Relaxed point defects in NbK3Sr2O6 (Fddd)

Each is one defect in a periodic cell, named by the atoms that it adds and removes. Nearby atoms may have rearranged, and its site needn't be the most stable one. Unless it was free, the lattice is the bulk crystal's, which may come from another functional.

One Nb vacancy (K18Nb5O36Sr12, net moment 1 μB), relaxed in r2SCAN:
71
Lattice="0 10.1515 0 0 -5.0757 -10.4039 -10.9359 10.1515 10.4039" pbc="T T T"
Sr -0.847 3.732 -9.35
O -0.601 -3.646 -9.172
O -0.094 -3.165 -7.877
O -2.74 3.276 -7.758
O -1.337 1.097 -6.317
O -4.151 1.287 -6.334
Sr -1.041 -1.218 -6.112
K -0.888 3.634 -5.934
K -4.663 8.853 -5.948
K -6.289 1.165 -4.358
K -2.799 6.272 -4.377
Sr -6.39 6.276 -4.281
Sr -2.745 1.219 -4.239
O -3.115 3.673 -4.055
O -2.365 8.884 -4.066
O -5.965 3.818 -4.02
O -0.903 0.709 -2.602
O -4.5 1.712 -2.551
Nb -4.545 3.747 -2.587
K -0.898 3.743 -2.589
K -8.177 3.813 -2.58
O -4.513 5.794 -2.63
O -0.907 6.779 -2.599
Nb -8.187 8.803 -2.59
K -4.559 8.842 -2.589
Nb -0.909 8.835 -2.579
O -8.19 10.875 -2.525
O -5.958 3.67 -1.162
O -2.328 8.769 -1.156
O -3.134 3.855 -1.123
O -9.628 8.75 -1.122
O -6.773 8.905 -1.141
Sr -9.952 6.306 -0.902
Sr -2.737 6.33 -0.931
Sr -6.367 11.365 -0.904
K -6.26 6.311 -0.838
K -2.729 1.225 -0.739
K -10.002 11.384 -0.677
K -1.054 3.907 0.609
O -8.142 6.321 0.717
K -4.568 8.826 0.781
K -8.269 13.878 0.834
Sr -4.627 3.773 0.943
Sr -8.168 8.739 0.899
O -4.157 6.236 1.167
O -1.358 6.394 1.159
O -7.77 11.23 1.154
O -4.928 11.434 1.159
O -10.329 8.27 2.428
O -2.777 4.246 2.606
K -6.428 6.266 2.642
Nb -2.779 6.309 2.603
O -6.383 9.293 2.611
K -10.028 11.194 2.6
Nb -6.41 11.338 2.616
K -2.86 11.428 2.616
O -6.393 13.355 2.612
O -10.098 13.647 2.661
O -4.935 11.276 4.082
O -7.778 11.368 4.071
Sr -8.294 13.925 4.205
Sr -4.605 8.803 4.289
K -8.275 8.752 4.37
O -8.254 6.208 4.504
K -10.009 11.385 5.937
O -10.465 8.736 6.292
Sr -9.854 16.444 6.294
O -6.787 13.793 6.396
O -9.639 14.007 6.391
O -8.227 11.859 7.795
O -10.44 19.061 9.248
